Relaxed surfaces of Ti6N5 (C2/m)

Miller indices refer to the conventional cell with roughly a = 5.2 Å, b = 9.0 Å, c = 5.2 Å, beta = 109.7°. A slab's termination, or an adsorbate's site, needn't be the most stable one. Unless it was free, the lattice is the bulk crystal's, which may come from another functional.

A (131) slab with N added as an adsorbate (N21Ti24), relaxed in r2SCAN with the first 22 atoms held:
45
Lattice="6.6836 0 0 2.6833 8.0328 0 0 0 21.1907" pbc="T T F"
N 2.689 1.337 6.142
N 5.345 2.706 6.086
N 1.381 4.033 6.123
N 6.665 6.683 6.1
N 2.705 8.002 6.091
Ti 4.716 0.677 6.239
Ti 7.29 1.98 6.291
Ti 3.323 3.205 6.291
Ti 6.13 4.635 6.258
Ti 8.584 6.127 6.283
Ti 4.773 7.488 6.3
Ti 1.373 4.025 8.222
Ti 2.638 1.367 8.345
N 0.674 2.017 8.293
Ti 5.369 2.744 8.309
N 3.349 3.345 8.276
N 6.029 4.677 8.27
N 8.693 6.025 8.28
Ti 6.672 6.622 8.32
N 4.682 7.366 8.282
Ti 2.712 8.013 8.292
Ti 3.994 5.344 8.374
N 6.676 0.002 10.414
N 2.673 1.339 10.416
Ti 7.328 1.958 10.379
N 5.352 2.671 10.401
Ti 3.39 3.317 10.36
Ti 5.989 4.696 10.395
N 4.016 5.355 10.406
Ti 8.695 6.086 10.365
N 6.695 6.701 10.409
Ti 4.704 7.372 10.376
Ti 4.663 0.676 10.464
Ti 2.67 1.388 12.397
Ti 5.389 2.707 12.395
Ti 8.018 4.02 12.44
Ti 3.972 5.325 12.386
Ti 6.68 6.65 12.395
Ti 2.684 8.026 12.412
N 4.675 0.668 12.551
N 7.35 2.013 12.566
N 3.33 3.348 12.566
N 6.017 4.687 12.576
N 8.685 6.024 12.56
N 4.684 7.364 12.557

A (131) slab with N added as an adsorbate (N21Ti24), relaxed in HSE06+D4 with the first 22 atoms held:
45
Lattice="6.6836 0 0 2.6833 8.0328 0 0 0 21.1907" pbc="T T F"
N 2.689 1.337 6.142
N 5.345 2.706 6.086
N 1.381 4.033 6.123
N 6.665 6.683 6.1
N 2.705 8.002 6.091
Ti 4.716 0.677 6.239
Ti 7.29 1.98 6.291
Ti 3.323 3.205 6.291
Ti 6.13 4.635 6.258
Ti 8.584 6.127 6.283
Ti 4.773 7.488 6.3
Ti 1.373 4.025 8.222
Ti 2.638 1.367 8.345
N 0.674 2.017 8.293
Ti 5.369 2.744 8.309
N 3.349 3.345 8.276
N 6.029 4.677 8.27
N 8.693 6.025 8.28
Ti 6.672 6.622 8.32
N 4.682 7.366 8.282
Ti 2.712 8.013 8.292
Ti 3.994 5.344 8.374
Ti 7.324 1.932 10.341
Ti 3.403 3.305 10.312
Ti 5.978 4.704 10.35
Ti 8.707 6.114 10.321
Ti 4.699 7.374 10.338
N 6.676 0.004 10.366
Ti 4.663 0.673 10.418
N 2.678 1.332 10.368
N 5.354 2.665 10.359
N 4.016 5.357 10.364
N 6.69 6.708 10.36
Ti 2.682 1.383 12.321
Ti 5.399 2.708 12.321
Ti 8.021 4.017 12.294
Ti 3.966 5.324 12.313
Ti 6.679 6.646 12.317
Ti 9.36 8.028 12.337
N 4.675 0.669 12.494
N 7.351 2.011 12.485
N 3.331 3.346 12.482
N 6.021 4.681 12.496
N 8.682 6.017 12.473
N 4.685 7.358 12.492

A (131) slab with H added as an adsorbate (HN25Ti30), relaxed in r2SCAN with the first 33 atoms held:
56
Lattice="6.6836 0 0 2.6833 8.0328 0 0 0 23.3038" pbc="T T F"
N 2.685 1.339 6.129
N 5.344 2.706 6.083
N 1.377 4.032 6.131
N 6.664 6.68 6.087
N 2.707 8.001 6.08
Ti 4.715 0.677 6.227
Ti 7.294 1.982 6.286
Ti 3.325 3.205 6.297
Ti 6.13 4.631 6.258
Ti 8.581 6.127 6.283
Ti 4.772 7.488 6.288
Ti 1.368 4.022 8.23
Ti 2.632 1.37 8.33
N 7.352 2.011 8.298
Ti 5.359 2.74 8.309
N 3.345 3.343 8.297
N 6.03 4.678 8.282
N 8.692 6.025 8.296
Ti 6.672 6.625 8.305
N 4.686 7.369 8.278
Ti 2.721 8.01 8.276
Ti 3.999 5.343 8.363
Ti 4.729 7.378 10.295
N 0 0 10.402
N 2.663 1.346 10.411
Ti 7.32 1.909 10.409
N 5.355 2.67 10.4
Ti 3.401 3.31 10.383
Ti 5.966 4.722 10.42
N 4.012 5.363 10.404
Ti 2.047 6.123 10.395
N 6.704 6.686 10.393
Ti 4.637 0.655 10.509
Ti 5.368 2.687 12.432
Ti 6.645 0.02 12.529
N 4.679 0.664 12.526
Ti 2.691 1.406 12.497
N 0.675 2.008 12.507
N 3.336 3.353 12.522
N 6.022 4.69 12.507
Ti 4.008 5.294 12.491
N 2.015 6.02 12.508
Ti 6.734 6.663 12.475
Ti 8 4.012 12.574
Ti 4.592 0.539 14.514
Ti 0.788 1.909 14.517
Ti 3.233 3.397 14.542
Ti 6.039 4.833 14.503
Ti 2.069 6.049 14.516
H 5.345 2.676 14.565
Ti 4.654 7.357 14.578
N 6.661 0.025 14.727
N 2.7 1.346 14.722
N 7.99 4.001 14.672
N 4.02 5.33 14.718
N 6.681 6.691 14.688

A (131) slab with N added as an adsorbate (N26Ti30), relaxed in r2SCAN with the first 33 atoms held:
56
Lattice="6.6836 0 0 2.6833 8.0328 0 0 0 23.3038" pbc="T T F"
N 2.685 1.339 6.129
N 5.344 2.706 6.083
N 1.377 4.032 6.131
N 6.664 6.68 6.087
N 2.707 8.001 6.08
Ti 4.715 0.677 6.227
Ti 7.294 1.982 6.286
Ti 3.325 3.205 6.297
Ti 6.13 4.631 6.258
Ti 8.581 6.127 6.283
Ti 4.772 7.488 6.288
Ti 1.368 4.022 8.23
Ti 2.632 1.37 8.33
N 7.352 2.011 8.298
Ti 5.359 2.74 8.309
N 3.345 3.343 8.297
N 6.03 4.678 8.282
N 8.692 6.025 8.296
Ti 6.672 6.625 8.305
N 4.686 7.369 8.278
Ti 2.721 8.01 8.276
Ti 3.999 5.343 8.363
Ti 4.729 7.378 10.295
N 0 0 10.402
N 2.663 1.346 10.411
Ti 7.32 1.909 10.409
N 5.355 2.67 10.4
Ti 3.401 3.31 10.383
Ti 5.966 4.722 10.42
N 4.012 5.363 10.404
Ti 2.047 6.123 10.395
N 6.704 6.686 10.393
Ti 4.637 0.655 10.509
Ti 6.647 0.013 12.523
N 4.675 0.665 12.527
Ti 2.675 1.39 12.492
N 7.355 2.014 12.51
Ti 5.359 2.688 12.498
N 3.339 3.349 12.518
N 6.021 4.684 12.51
Ti 4.004 5.312 12.491
N 2.018 6.022 12.512
Ti 6.738 6.657 12.489
Ti 8.019 4.021 12.57
Ti 4.632 0.638 14.51
Ti 0.666 1.958 14.509
Ti 3.342 3.348 14.524
Ti 6.02 4.733 14.505
Ti 2.046 6.054 14.514
Ti 4.682 7.362 14.561
N 2.665 1.338 14.687
N 5.353 2.678 14.67
N 1.34 4.013 14.659
N 4.014 5.354 14.681
N 6.682 6.689 14.691
N 9.364 8.032 14.699

A (10-1) slab with H added as an adsorbate (HN50Ti60), relaxed in r2SCAN with the first 64 atoms held:
111
Lattice="5.9781 8.963 0 -5.9781 8.963 0 0 0 23.376" pbc="T T F"
N 1.499 4.481 6.131
N -1.49 7.436 6.116
N 4.488 7.436 6.116
N -1.49 10.49 6.116
N 4.488 10.49 6.116
N 1.499 13.444 6.131
N -4.481 7.476 6.16
N 1.497 7.476 6.16
N -4.481 10.45 6.16
N 1.497 10.45 6.16
Ti 0.071 2.91 6.292
Ti -3.05 6.081 6.317
Ti 0.071 6.053 6.292
Ti 2.929 6.081 6.317
Ti -2.963 8.963 6.281
Ti -0.02 8.963 6.332
Ti 3.015 8.963 6.281
Ti 5.958 8.963 6.332
Ti -3.05 11.845 6.317
Ti 2.929 11.845 6.317
Ti 0.071 11.873 6.292
Ti 0.071 15.016 6.292
Ti 1.501 4.481 8.237
Ti 1.501 13.444 8.237
N 0.001 2.987 8.312
N -2.992 5.967 8.326
N 0.001 5.976 8.312
N 2.986 5.967 8.326
Ti -1.481 7.418 8.313
Ti 4.497 7.418 8.313
N -5.976 8.963 8.31
N 0.002 8.963 8.31
Ti -1.481 10.508 8.313
Ti 4.497 10.508 8.313
N -2.992 11.959 8.326
N 0.001 11.95 8.312
N 2.986 11.959 8.326
N 0.001 14.939 8.312
Ti -1.5 4.481 8.428
Ti -4.51 7.411 8.361
Ti 1.468 7.411 8.361
Ti -4.51 10.515 8.361
Ti 1.468 10.515 8.361
Ti -1.5 13.444 8.428
Ti -0.001 8.963 10.319
Ti 5.977 8.963 10.319
N -1.494 4.481 10.438
Ti -2.958 6.04 10.425
Ti 3.02 6.04 10.425
N -4.483 7.484 10.438
N -1.494 7.479 10.438
N 1.495 7.484 10.438
N 4.484 7.479 10.438
N -4.483 10.442 10.438
N -1.494 10.447 10.438
N 1.495 10.442 10.438
N 4.484 10.447 10.438
Ti -2.958 11.886 10.425
Ti 3.02 11.886 10.425
N -1.494 13.444 10.438
Ti -0.031 2.923 10.451
Ti -0.031 6.04 10.451
Ti -0.031 11.886 10.451
Ti -0.031 15.003 10.451
Ti -2.989 8.963 10.556
Ti 2.989 8.963 10.556
Ti -1.488 4.482 12.447
Ti -1.487 13.444 12.445
N 0.004 2.996 12.55
N 0.004 5.967 12.55
Ti -4.456 7.411 12.515
Ti 1.522 7.412 12.515
Ti -4.456 10.514 12.515
Ti 1.522 10.515 12.515
N 0.005 11.958 12.547
N 0.005 14.931 12.547
Ti 1.487 4.481 12.634
N -2.989 5.975 12.565
N 2.988 5.977 12.563
Ti -1.508 7.417 12.561
Ti 4.47 7.419 12.559
N -2.99 8.963 12.567
N 2.988 8.963 12.567
Ti -1.508 10.506 12.559
Ti 4.47 10.509 12.561
N -2.99 11.949 12.563
N 2.989 11.951 12.565
Ti 1.491 13.444 12.636
Ti -2.967 8.967 14.543
Ti 3.011 8.959 14.543
Ti 0.063 2.881 14.559
Ti 2.92 6.05 14.579
Ti -3.062 6.053 14.584
Ti 0.063 6.082 14.559
Ti -0.026 8.968 14.596
Ti 5.952 8.958 14.596
Ti 0.06 11.845 14.556
Ti -3.058 11.876 14.579
Ti 2.916 11.873 14.584
H -1.499 13.437 14.627
Ti 0.06 15.044 14.556
N 1.487 4.482 14.742
N -4.485 7.479 14.713
N 1.491 7.478 14.716
N -4.487 10.447 14.716
N 1.493 10.446 14.713
N 1.495 13.445 14.744
N -1.499 7.434 14.757
N 4.482 7.444 14.762
N -1.497 10.482 14.762
N 4.479 10.492 14.757

A (10-1) slab with N added as an adsorbate (N51Ti60), relaxed in r2SCAN with the first 64 atoms held:
111
Lattice="5.9781 8.963 0 -5.9781 8.963 0 0 0 23.376" pbc="T T F"
N 1.499 4.481 6.131
N -1.49 7.436 6.116
N 4.488 7.436 6.116
N -1.49 10.49 6.116
N 4.488 10.49 6.116
N 1.499 13.444 6.131
N -4.481 7.476 6.16
N 1.497 7.476 6.16
N -4.481 10.45 6.16
N 1.497 10.45 6.16
Ti 0.071 2.91 6.292
Ti -3.05 6.081 6.317
Ti 0.071 6.053 6.292
Ti 2.929 6.081 6.317
Ti -2.963 8.963 6.281
Ti -0.02 8.963 6.332
Ti 3.015 8.963 6.281
Ti 5.958 8.963 6.332
Ti -3.05 11.845 6.317
Ti 2.929 11.845 6.317
Ti 0.071 11.873 6.292
Ti 0.071 15.016 6.292
Ti 1.501 4.481 8.237
Ti 1.501 13.444 8.237
N 0.001 2.987 8.312
N -2.992 5.967 8.326
N 0.001 5.976 8.312
N 2.986 5.967 8.326
Ti -1.481 7.418 8.313
Ti 4.497 7.418 8.313
N -5.976 8.963 8.31
N 0.002 8.963 8.31
Ti -1.481 10.508 8.313
Ti 4.497 10.508 8.313
N -2.992 11.959 8.326
N 0.001 11.95 8.312
N 2.986 11.959 8.326
N 0.001 14.939 8.312
Ti -1.5 4.481 8.428
Ti -4.51 7.411 8.361
Ti 1.468 7.411 8.361
Ti -4.51 10.515 8.361
Ti 1.468 10.515 8.361
Ti -1.5 13.444 8.428
Ti -0.001 8.963 10.319
Ti 5.977 8.963 10.319
N -1.494 4.481 10.438
Ti -2.958 6.04 10.425
Ti 3.02 6.04 10.425
N -4.483 7.484 10.438
N -1.494 7.479 10.438
N 1.495 7.484 10.438
N 4.484 7.479 10.438
N -4.483 10.442 10.438
N -1.494 10.447 10.438
N 1.495 10.442 10.438
N 4.484 10.447 10.438
Ti -2.958 11.886 10.425
Ti 3.02 11.886 10.425
N -1.494 13.444 10.438
Ti -0.031 2.923 10.451
Ti -0.031 6.04 10.451
Ti -0.031 11.886 10.451
Ti -0.031 15.003 10.451
Ti -2.991 8.965 10.557
Ti 2.987 8.961 10.557
Ti -1.485 13.444 12.447
N 0.006 2.998 12.545
Ti -1.482 4.482 12.491
N 0.006 5.965 12.545
Ti -4.463 7.422 12.518
Ti 1.521 7.419 12.52
Ti -4.457 10.507 12.52
Ti 1.515 10.504 12.518
Ti 1.511 4.482 12.624
N -2.989 5.973 12.56
N 2.991 5.978 12.567
Ti -1.514 7.432 12.553
Ti 4.47 7.413 12.564
N -2.988 8.963 12.565
N 2.989 8.964 12.565
Ti -1.508 10.513 12.564
Ti 4.464 10.494 12.553
N -2.987 11.948 12.567
N 0.002 11.959 12.551
N 2.989 11.953 12.56
Ti 1.474 13.445 12.631
N 0.002 14.931 12.551
Ti -0.015 2.969 14.543
Ti -0.016 5.994 14.543
Ti -2.979 8.948 14.536
Ti 2.999 8.978 14.536
Ti -0.012 0.025 14.589
Ti -2.97 5.972 14.565
Ti 2.9 6.069 14.585
Ti -0.012 8.938 14.588
Ti 0.086 11.826 14.56
Ti -3.078 11.857 14.585
Ti 3.008 11.954 14.565
Ti 0.086 15.063 14.56
N -1.493 4.481 14.721
N 1.528 4.481 14.729
N -4.477 7.48 14.723
N -1.494 7.473 14.734
N 1.485 7.473 14.719
N 1.502 10.446 14.723
N -4.494 10.452 14.719
N 4.484 10.452 14.735
N 1.458 13.444 14.728
N 4.482 7.431 14.758
N -1.495 10.495 14.758
